Relaxed structures from a DFT study of amorphous Rh20Si80; melt-quenched

They can include metastable forms, forms that only their symmetry keeps from distorting, and reference structures, such as a clean host or a free molecule. Many lattices were held, and may come from another functional. Learned potentials proposed many of the starting structures, and made any amorphous part.

A cell of the glass (28 Rh and 112 Si atoms), relaxed in PBEsol with its volume free:
140
Lattice="13.1051 0 0 0 13.1051 0 0 0 13.1051" pbc="T T T"
Si 3.766 6.076 0.218
Si 0.026 6.187 0.233
Si 0.394 0.48 0.293
Si 8.551 1.539 0.336
Si 9.632 7.278 0.328
Si 5.462 11.059 0.354
Si 9.524 12.463 0.444
Rh 10.27 3.227 0.54
Si 12.727 2.846 0.608
Si 7.244 9.515 0.602
Si 2.162 4.468 0.666
Si 11.798 11.855 0.961
Si 4.386 1.697 1.092
Si 8.278 5 1.197
Rh 1.851 9.933 1.174
Si 4.067 9.184 1.254
Si 5.816 3.529 1.417
Si 11.029 5.5 1.492
Si 2.098 7.517 1.499
Rh 7.495 7.37 1.657
Si 9.858 9.332 1.667
Si 5.121 7.127 1.883
Rh 12.235 9.65 1.958
Si 2.879 11.917 2.006
Rh 5.087 12.741 2.041
Si 2.607 2.73 2.133
Rh 7.988 2.87 2.223
Si 0.662 5.209 2.395
Rh 0.614 12.39 2.384
Si 7.187 0.577 2.647
Si 0.618 1.637 2.634
Si 8.857 12.015 2.684
Rh 12.172 3.52 2.804
Si 5.536 10.353 2.784
Si 10.234 2.18 2.86
Si 12.349 7.533 2.953
Rh 7.892 9.867 3.016
Si 4.257 4.006 3.257
Si 1.15 9.391 3.356
Si 8.575 6.051 3.466
Rh 10.906 5.941 3.833
Si 3.82 6.308 3.779
Rh 1.477 6.97 3.767
Si 6.309 2.756 3.87
Si 6.734 8.024 3.973
Si 10.233 0.168 4.062
Si 4.312 12.003 4.244
Si 11.885 10.161 4.344
Si 12.368 12.45 4.344
Si 8.774 3.23 4.544
Si 1.922 12.187 4.458
Si 9.606 9.535 4.639
Rh 5.993 0.563 4.849
Si 7.144 11.442 4.772
Si 0.356 2.921 4.854
Si 10.992 3.859 4.913
Si 4.68 9.304 4.947
Si 4.219 2.215 5.039
Si 1.435 5.001 5.205
Si 2.127 1.283 5.313
Si 12.656 6.517 5.413
Si 2.473 8.437 5.36
Si 9.84 7.299 5.493
Si 8.222 1.144 5.551
Si 6.812 4.305 5.59
Rh 7.513 6.481 5.574
Si 5.046 6.372 5.845
Si 9.097 11.366 6.145
Si 1.641 10.508 6.164
Rh 5.291 11.234 6.296
Si 12.617 0.559 6.351
Rh 10.196 0.231 6.518
Si 12.543 9.445 6.551
Rh 11.992 2.78 6.731
Si 4.797 3.8 6.718
Rh 6.062 8.486 6.75
Si 2.836 5.166 7.043
Si 8.703 5.063 7.207
Si 9.973 9.267 7.343
Si 5.986 0.653 7.355
Si 11.064 4.959 7.407
Rh 11.557 7.397 7.387
Si 7.247 10.481 7.389
Si 2.315 7.335 7.568
Si 2.709 1.208 7.676
Si 11.368 11.419 7.723
Si 8.349 1.045 8.047
Si 7.356 6.891 8.032
Si 3.193 10.499 8.006
Si 0.893 12.89 8.094
Si 0.757 3.159 8.224
Si 4.268 8.422 8.196
Rh 3.2 3.391 8.504
Rh 0.515 10.627 8.467
Si 11.172 1.775 8.742
Si 5.703 2.791 8.681
Si 8.22 3.324 8.739
Si 4.982 11.9 8.667
Si 0.315 6.803 8.823
Si 9.727 6.989 8.884
Rh 8.151 8.949 8.957
Rh 10.034 12.836 9.174
Rh 4.337 0.929 9.39
Si 12.042 8.887 9.398
Si 9.792 10.58 9.534
Si 10.535 3.884 9.586
Si 0.411 1.349 9.754
Si 12.962 4.656 9.809
Si 6.782 10.851 9.841
Si 6.597 6.022 10.083
Si 2.214 10.036 10.196
Si 7.997 12.823 10.242
Si 4.82 7.545 10.262
Si 2.418 4.579 10.454
Si 11.623 0.253 10.727
Si 4.417 3.318 10.732
Rh 6.791 3.694 10.674
Si 13.101 11.46 10.702
Si 1.049 8.097 10.804
Si 10.085 6.409 11.141
Rh 10.149 8.907 11.085
Si 4.012 12.352 11.138
Si 2.913 6.716 11.224
Si 7.748 8.202 11.3
Si 5.683 9.438 11.337
Si 7.178 1.504 11.556
Si 9.068 3.946 11.61
Si 1.328 1.964 11.782
Si 3.589 1.455 11.874
Rh 0.617 4.186 12.031
Si 11.47 4.753 12.115
Rh 7.873 5.96 12.184
Rh 3.64 10.271 12.173
Si 11.778 10.184 12.306
Si 1.679 11.605 12.396
Si 5.749 4.898 12.587
Si 9.151 10.336 12.645
Si 5.635 0.21 12.767
Si 11.138 1.079 12.855
Si 0.241 8.518 13.049

A cell of the glass (28 Rh and 112 Si atoms), relaxed in PBEsol with its volume free:
140
Lattice="13.1426 0 0 0 13.1426 0 0 0 13.1426" pbc="T T T"
Rh 3.568 9.18 0.112
Si 11.763 1.262 0.199
Si 6.175 11.9 0.216
Si 2.512 5.366 0.261
Si 11.422 4.748 0.417
Si 6.828 1.011 0.543
Rh 9.816 9.094 0.641
Si 5.839 9.028 0.661
Si 2.352 0.189 0.947
Si 8.734 6.835 0.886
Si 4.709 1.888 0.975
Si 9.295 3.167 0.956
Si 0.614 4.183 0.95
Si 13.034 12.58 1.023
Rh 0.939 8.825 1.229
Si 9.785 11.734 1.219
Si 5.777 4.068 1.393
Si 6.212 6.757 1.425
Si 11.907 9.79 1.512
Si 11.165 7.197 1.633
Si 0.289 6.571 1.658
Si 4.48 10.61 1.885
Rh 4.099 5.841 1.987
Rh 9.83 5.113 2.13
Si 2.984 8.282 2.228
Si 7.388 11.948 2.256
Si 11.042 1.008 2.495
Si 8.798 8.924 2.716
Rh 3.292 1.358 2.78
Si 7.38 1.293 2.855
Si 1.394 3.059 2.851
Rh 11.752 11.656 2.896
Si 3.813 3.719 3.037
Si 7.564 4.234 3.036
Si 0.83 10.426 2.987
Si 6.272 8.883 3.125
Rh 1.16 12.771 3.089
Rh 7.699 6.787 3.188
Rh 9.347 2.594 3.253
Rh 9.25 12.894 3.395
Si 3.429 12.054 3.525
Si 0.235 5.082 3.57
Si 2.422 6.433 3.578
Si 13.012 1.56 3.771
Si 11.152 4.086 3.934
Si 10.534 6.77 3.858
Si 5.357 0.926 4.038
Si 5.365 6.333 4.127
Si 4.121 9.085 4.136
Rh 7.651 10.511 4.063
Si 10.082 10.805 4.463
Si 5.846 4.081 4.721
Si 2.064 0.945 4.937
Rh 9.269 8.404 4.983
Si 5.921 11.871 4.951
Si 12.878 11.952 5.007
Si 8.677 1.278 5.168
Rh 3.944 2.647 5.179
Si 1.482 10.116 5.239
Rh 11.128 1.829 5.272
Si 7.646 6.636 5.535
Si 1.704 3.615 5.582
Rh 1.125 6.03 5.576
Si 11.87 5.903 5.684
Rh 3.768 10.915 5.653
Si 3.585 6.666 5.85
Si 11.314 9.157 5.989
Rh 8.521 12.117 6.075
Si 0.402 8.254 6.188
Si 0.189 1.884 6.318
Si 10.71 3.833 6.386
Si 7.734 9.787 6.415
Si 5.591 1.093 6.628
Si 7.495 2.639 6.711
Si 8.528 4.759 6.7
Si 3.197 13.072 6.744
Si 3.952 8.805 6.774
Si 10.151 7.162 6.878
Si 6.215 7.945 6.947
Si 10.489 11.212 6.935
Si 5.314 3.664 7.069
Rh 12.163 12.891 7.128
Si 9.936 0.651 7.16
Rh 3.114 4.743 7.192
Si 1.076 11.525 7.263
Si 5.019 11.086 7.644
Si 0.702 5.215 7.724
Si 6.913 12.493 7.675
Rh 3.844 2.026 8.003
Rh 1.419 0.684 8.169
Si 0.663 9.352 8.318
Si 11.879 4.073 8.387
Si 10.582 9.132 8.399
Si 1.736 3.033 8.515
Si 5.653 5.454 8.5
Si 8.695 6.213 8.552
Si 8.647 1.956 8.672
Si 2.722 8.293 8.744
Si 8.215 9.298 8.719
Si 5.102 9.145 9.1
Si 11.496 11.525 9.127
Rh 6.782 7.424 9.221
Si 12.399 0.656 9.305
Si 3.361 6.025 9.296
Si 3.286 0.685 9.84
Si 10.375 5.235 9.816
Si 1.103 6.068 9.804
Si 4.356 11.769 9.801
Si 5.082 2.938 9.919
Si 6.564 12.482 10.031
Rh 12.19 9.427 10.071
Si 11.691 2.604 10.26
Si 7.018 1.586 10.423
Si 9.447 3.18 10.533
Si 8.155 10.881 10.534
Si 1.042 13.016 10.526
Si 1.108 3.861 10.657
Si 0.987 10.716 10.711
Rh 5.209 5.307 10.841
Rh 3.97 7.944 10.774
Si 3.232 10.148 11.047
Si 10.115 12.064 10.963
Si 0.033 7.573 11.117
Si 7.987 8.253 11.085
Si 10.339 8.28 11.419
Si 3.313 4.123 11.557
Si 11.393 6.177 11.695
Si 3.739 1.841 11.93
Si 11.235 10.393 12.177
Si 1.309 1.427 12.297
Rh 8.202 2.285 12.332
Rh 12.766 3.094 12.307
Si 6.7 4.062 12.327
Si 7.094 6.383 12.26
Si 1.921 7.535 12.503
Si 9.682 0.427 12.655
Si 4.521 6.831 12.805
Si 7.764 10.044 12.822
Si 0.409 10.646 12.951
Si 3.748 11.686 12.982

A cell of the glass (28 Rh and 112 Si atoms), relaxed in PBEsol with its volume free:
140
Lattice="13.1602 0 0 0 13.1602 0 0 0 13.1602" pbc="T T T"
Si 9.256 12.793 0.016
Si 0.326 3.714 0.129
Rh 8.641 8.708 0.115
Si 11.455 0.645 0.152
Si 11.282 2.972 0.418
Rh 6.371 3.714 0.433
Rh 2.402 2.532 0.548
Si 6.294 12.964 0.481
Si 1.31 0.418 0.58
Si 10.908 8.494 0.717
Si 3.256 6.268 0.806
Si 9.448 10.694 1.099
Rh 2.446 11.44 1.123
Si 5.061 7.91 1.357
Si 6.749 9.513 1.39
Si 11.917 10.562 1.515
Si 5.947 1.803 1.679
Si 7.95 4.845 1.767
Si 0.907 6.8 1.878
Si 8.797 7.064 1.881
Rh 2.745 8.401 1.955
Rh 3.953 4.331 2.092
Si 1.554 4.415 2.088
Si 8.585 0.278 2.241
Si 5.788 5.81 2.342
Si 3.694 1.924 2.381
Si 6.355 11.612 2.388
Si 11.892 0.179 2.467
Si 10.263 3.501 2.464
Si 11.842 7.333 2.514
Si 0.92 10.036 2.482
Rh 8.041 2.602 2.579
Si 4.033 11.739 2.835
Si 0.921 12.515 2.758
Rh 10.275 11.69 3.095
Si 10.351 5.715 3.174
Si 7.406 8.283 3.297
Si 2.745 0.373 3.835
Si 4.217 8.462 3.849
Si 6.599 1.273 3.983
Si 12.185 1.994 4.107
Si 1.016 3.336 4.068
Si 2.101 7.185 4.15
Rh 7.776 12.23 4.198
Si 3.829 5.511 4.281
Si 8.727 10.018 4.267
Si 9.397 2.499 4.508
Si 3.934 3.066 4.51
Rh 5.896 6.868 4.543
Si 11.618 8.054 4.735
Si 11.264 10.419 4.725
Si 9.863 0.176 4.8
Si 0.577 9.666 4.804
Si 4.265 10.583 4.854
Si 0.211 5.341 5.296
Si 9.564 6.284 5.309
Si 11.541 3.89 5.588
Si 6.435 10.874 5.615
Rh 5.338 1.735 5.943
Rh 2.307 4.09 5.924
Rh 0.411 7.539 5.895
Si 7.179 8.464 5.873
Rh 2.793 8.94 5.869
Si 12.887 0.66 5.962
Si 7.302 5.608 5.955
Si 2.98 0.508 6.14
Rh 9.647 8.604 6.117
Si 7.421 0.342 6.164
Si 0.389 11.556 6.251
Rh 9.293 4.066 6.359
Si 4.451 7.304 6.368
Si 6.849 3.368 6.615
Si 2.748 11.304 6.623
Si 10.602 0.377 7.015
Si 11.267 10.49 7.021
Si 5.187 12.722 6.993
Si 0.272 3.761 7.254
Si 3.436 2.611 7.413
Rh 1.266 1.641 7.475
Si 8.827 1.97 7.459
Si 3.758 5.33 7.537
Si 11.896 8.247 7.498
Si 1.648 8.184 7.844
Si 8.89 10.227 7.801
Rh 1.317 5.699 8.046
Si 6.538 10.604 8.015
Si 12.146 1.884 8.132
Si 5.781 8.33 8.101
Si 10.775 4.018 8.214
Si 8.291 5.657 8.157
Si 9.47 7.715 8.407
Si 7.965 12.725 8.367
Rh 5.353 3.463 8.47
Si 12.901 11.53 8.614
Si 3.666 11.175 8.749
Rh 10.397 11.917 8.712
Si 12.28 5.823 8.841
Si 3.846 8.933 9.339
Rh 5.697 12.421 9.338
Si 1.068 0.305 9.446
Si 0.189 9.328 9.375
Si 2.831 6.77 9.504
Rh 7.586 1.702 9.643
Si 7.768 9.107 9.65
Si 7.342 4.106 9.726
Si 5.139 1.516 9.751
Rh 2.817 2 9.807
Si 4.88 5.363 9.813
Si 6.773 6.862 9.767
Rh 11.392 7.905 9.875
Si 9.798 2.668 9.978
Si 1.95 4.307 9.996
Si 11.563 0.627 10.062
Si 9.308 0.181 10.371
Si 3.375 12.755 10.474
Si 10.752 10.357 10.554
Si 11.595 5.707 11.083
Si 9.511 8.272 11.153
Si 4.622 9.256 11.529
Si 5.569 11.379 11.506
Si 1.178 2.175 11.61
Rh 3.344 5.736 11.568
Si 0.779 9.439 11.606
Si 8.397 10.481 11.579
Rh 7.473 12.75 11.63
Rh 13.136 0.13 11.696
Si 0.751 5.45 11.841
Si 10.096 4.068 11.867
Si 3.865 1.673 11.987
Si 6.449 1.909 11.975
Si 7.823 4.656 12.006
Si 1.673 11.647 11.977
Si 7.484 6.948 12.128
Si 5.151 7.108 12.217
Si 12.32 7.629 12.224
Si 12.242 11.102 12.328
Rh 1.428 7.465 12.811
Si 4.191 4.013 12.856
Si 4.004 12.56 12.94
Si 2.818 9.499 12.991
